Relaxed surfaces of Ba3PdSb2 (Pnma)

Miller indices refer to the conventional cell with roughly a = 13.6 Å, b = 4.9 Å, c = 13.3 Å. A slab's termination, or an adsorbate's site, needn't be the most stable one. Unless it was free, the lattice is the bulk crystal's, which may come from another functional.

A (101) slab (24 Ba, 8 Pd and 16 Sb atoms), relaxed in r2SCAN+rVV10:
48
Lattice="4.9015 0 0 0 18.7343 0 0 0 34.1319" pbc="T T F"
Ba 1.225 5.273 7.995
Ba 3.676 1.021 8.545
Ba 1.225 9.632 9.395
Sb 3.676 6.996 9.627
Pd 3.676 4.159 9.951
Sb 3.676 16.846 10.13
Sb 1.225 2.705 10.194
Ba 1.225 14.317 10.558
Sb 3.676 11.645 10.737
Ba 1.225 5.734 11.858
Ba 1.225 18.184 12.019
Pd 1.225 11.118 12.166
Pd 3.676 15.906 12.679
Ba 3.676 2.581 12.937
Ba 3.676 9.018 13.041
Ba 3.676 12.829 13.889
Sb 1.225 15.373 14.011
Sb 3.676 5.647 14.396
Pd 1.225 4.177 14.769
Sb 1.225 10.478 15.037
Sb 1.225 1.374 15.251
Ba 3.676 17.404 15.467
Ba 1.225 7.01 16.46
Ba 3.676 3.276 16.884
Ba 1.225 13.942 17.248
Ba 3.676 10.208 17.672
Ba 1.225 18.548 18.665
Sb 3.676 15.844 18.881
Sb 3.676 6.74 19.094
Pd 3.676 13.041 19.363
Sb 1.225 11.571 19.735
Sb 3.676 1.845 20.121
Ba 1.225 4.389 20.243
Ba 1.225 8.2 21.091
Ba 1.225 14.638 21.195
Pd 1.225 1.313 21.453
Pd 3.676 6.1 21.965
Ba 3.676 17.769 22.113
Ba 3.676 11.484 22.274
Sb 1.225 5.573 23.395
Ba 3.676 2.901 23.574
Sb 3.676 14.514 23.938
Sb 1.225 0.372 24.001
Pd 1.225 13.059 24.181
Sb 1.225 10.223 24.505
Ba 3.676 7.586 24.737
Ba 1.225 16.197 25.587
Ba 3.676 11.945 26.137

A (013) slab (48 Ba, 16 Pd and 32 Sb atoms), relaxed in r2SCAN+rVV10:
96
Lattice="13.5125 0 0 0 19.6113 0 0 0 26.9094" pbc="T T F"
Ba 10.418 5.208 7.471
Ba 9.85 15.014 7.471
Sb 10.875 8.408 8.044
Sb 9.394 18.214 8.044
Sb 7.07 5.02 8.109
Ba 5.774 8.291 8.076
Sb 13.198 14.826 8.109
Ba 0.983 18.097 8.076
Ba 7.4 1.512 8.386
Ba 12.868 11.317 8.386
Pd 1.675 1.606 8.582
Pd 5.081 11.412 8.582
Ba 3.776 3.774 8.942
Ba 2.98 13.58 8.942
Sb 0.207 3.866 8.978
Ba 0.608 7.264 8.957
Sb 6.549 13.672 8.978
Ba 6.148 17.07 8.957
Ba 11.629 1.052 9.128
Pd 8.535 7.342 9.108
Ba 8.64 10.858 9.128
Pd 11.733 17.147 9.108
Sb 3.931 0.172 9.181
Sb 2.825 9.977 9.181
Pd 1.609 5.057 11.206
Sb 7.14 8.6 11.24
Pd 5.147 14.863 11.206
Sb 13.128 18.405 11.24
Sb 9.254 2.007 11.424
Sb 11.014 11.813 11.424
Ba 7.485 5.111 11.497
Ba 10.556 8.351 11.492
Ba 12.784 14.917 11.497
Ba 9.713 18.157 11.492
Ba 1.49 1.725 11.583
Ba 5.266 11.531 11.583
Ba 3.793 7.473 12.029
Ba 2.963 17.279 12.029
Ba 11.856 4.441 12.103
Ba 8.412 14.247 12.103
Ba 5.915 1.002 12.257
Ba 0.841 10.808 12.257
Pd 11.742 1.063 12.425
Sb 4.005 4.015 12.448
Sb 0.36 7.347 12.386
Pd 8.527 10.869 12.425
Sb 2.751 13.821 12.448
Sb 6.396 17.153 12.386
Sb 13.152 2.442 14.524
Sb 9.508 5.774 14.461
Pd 1.77 8.726 14.485
Sb 7.117 12.247 14.524
Sb 10.761 15.58 14.461
Pd 4.986 18.532 14.485
Ba 7.597 8.787 14.652
Ba 12.672 18.592 14.652
Ba 1.656 5.348 14.807
Ba 5.1 15.153 14.807
Ba 9.719 2.316 14.881
Ba 10.549 12.122 14.881
Ba 12.023 8.064 15.327
Ba 8.246 17.87 15.327
Ba 2.957 1.438 15.418
Ba 6.027 4.678 15.412
Ba 3.799 11.244 15.418
Ba 0.729 14.483 15.412
Sb 4.258 7.782 15.486
Sb 2.498 17.588 15.486
Sb 6.372 1.19 15.669
Pd 11.904 4.732 15.703
Sb 0.384 10.995 15.669
Pd 8.365 14.538 15.703
Sb 9.582 9.618 17.728
Sb 10.687 19.423 17.728
Pd 4.977 2.447 17.801
Ba 1.883 8.737 17.782
Pd 1.779 12.253 17.801
Ba 4.873 18.543 17.782
Sb 13.305 5.923 17.931
Sb 6.964 15.728 17.931
Ba 12.905 2.525 17.952
Ba 9.736 6.015 17.967
Ba 7.364 12.331 17.952
Ba 10.533 15.821 17.967
Pd 11.837 8.183 18.328
Pd 8.431 17.989 18.328
Ba 6.112 8.277 18.523
Ba 0.644 18.083 18.523
Ba 7.739 1.498 18.833
Sb 6.442 4.769 18.801
Ba 12.53 11.304 18.833
Sb 0.314 14.575 18.801
Sb 2.637 1.381 18.865
Sb 4.119 11.187 18.865
Ba 3.094 4.581 19.438
Ba 3.662 14.387 19.438

A (201) slab (24 Ba, 8 Pd and 16 Sb atoms), relaxed in r2SCAN+rVV10 with the first 16 atoms held:
48
Lattice="4.9015 0 0 0 29.2597 0 0 0 27.6076" pbc="T T F"
Ba 1.225 21.213 11.739
Ba 3.676 24.714 11.917
Sb 3.676 13.023 12.324
Sb 1.225 26.776 13.308
Ba 1.225 15.085 13.715
Ba 3.676 18.586 13.893
Ba 1.225 11.153 14.119
Ba 1.225 6.327 14.195
Sb 3.676 21.967 14.224
Ba 1.225 1.539 14.28
Sb 3.676 8.685 14.926
Pd 1.225 20.712 15.09
Sb 3.676 3.862 15.171
Pd 3.676 13.353 15.174
Ba 1.225 23.918 15.737
Ba 3.676 27.391 15.888
Ba 3.676 7.139 8.142
Sb 3.676 10.375 8.237
Ba 1.225 19.447 8.249
Ba 1.225 24.071 8.234
Ba 1.225 28.836 8.181
Sb 3.676 26.464 8.863
Pd 1.225 9.214 9.161
Sb 3.676 21.681 9.229
Pd 3.676 1.693 9.647
Ba 1.225 12.277 9.585
Ba 3.676 15.819 10.055
Pd 1.225 26.442 10.418
Pd 3.676 19.121 10.49
Sb 1.225 1.843 10.626
Sb 1.225 6.754 10.56
Sb 1.225 17.823 11.244
Ba 3.676 4.275 11.316
Ba 3.676 9.123 11.452
Ba 3.676 28.571 11.576
Pd 1.225 8.675 16.298
Sb 1.225 18.239 16.401
Pd 3.676 1.367 16.563
Sb 1.225 13.375 16.701
Sb 1.225 0.028 17.427
Ba 3.676 15.756 17.368
Ba 3.676 20.638 17.357
Ba 1.225 3.26 17.64
Ba 3.676 6.766 17.734
Ba 3.676 10.915 17.808
Sb 3.676 24.553 18.153
Sb 1.225 8.618 18.976
Ba 1.225 26.394 19.449

A (102) slab (24 Ba, 8 Pd and 16 Sb atoms), relaxed in r2SCAN+rVV10 with the first 24 atoms held:
48
Lattice="4.9015 0 0 0 29.9789 0 0 0 30.6754" pbc="T T F"
Sb 3.676 7.084 12.703
Ba 3.676 15.86 12.992
Ba 3.676 23.396 13.076
Sb 3.676 12.116 13.221
Ba 1.225 9.544 13.537
Ba 1.225 19.552 13.749
Sb 1.225 25.954 13.774
Pd 1.225 6.179 13.929
Ba 3.676 3.918 14.058
Pd 1.225 28.792 14.197
Sb 3.676 0.336 14.257
Sb 1.225 16.514 15.372
Pd 3.676 18.037 15.432
Ba 1.225 12.932 15.571
Pd 3.676 10.672 15.701
Sb 3.676 20.876 15.855
Ba 3.676 27.278 15.88
Ba 3.676 7.307 16.092
Sb 1.225 4.734 16.408
Ba 1.225 0.99 16.637
Ba 1.225 23.434 16.553
Sb 1.225 9.766 16.926
Ba 1.225 19.021 17.665
Ba 3.676 15.628 17.813
Ba 1.225 1.976 8.02
Sb 1.225 29.033 9.47
Pd 3.676 0.42 9.61
Sb 3.676 3.173 10.145
Ba 1.225 5.697 10.72
Ba 3.676 27.795 11.709
Ba 1.225 1.307 11.93
Sb 3.676 24.996 18.52
Ba 3.676 3.8 18.645
Ba 3.676 11.223 18.847
Sb 3.676 0.257 19.193
Ba 1.225 27.46 19.308
Sb 1.225 13.805 19.54
Ba 3.676 21.752 19.615
Pd 1.225 24.129 19.632
Pd 1.225 16.617 20.037
Sb 3.676 18.087 20.224
Pd 3.676 28.515 21.478
Ba 1.225 0.768 21.628
Ba 3.676 14.979 21.612
Sb 1.225 22.471 21.786
Ba 3.676 25.084 22.174
Ba 1.225 19.19 22.347
Sb 1.225 27.646 22.615
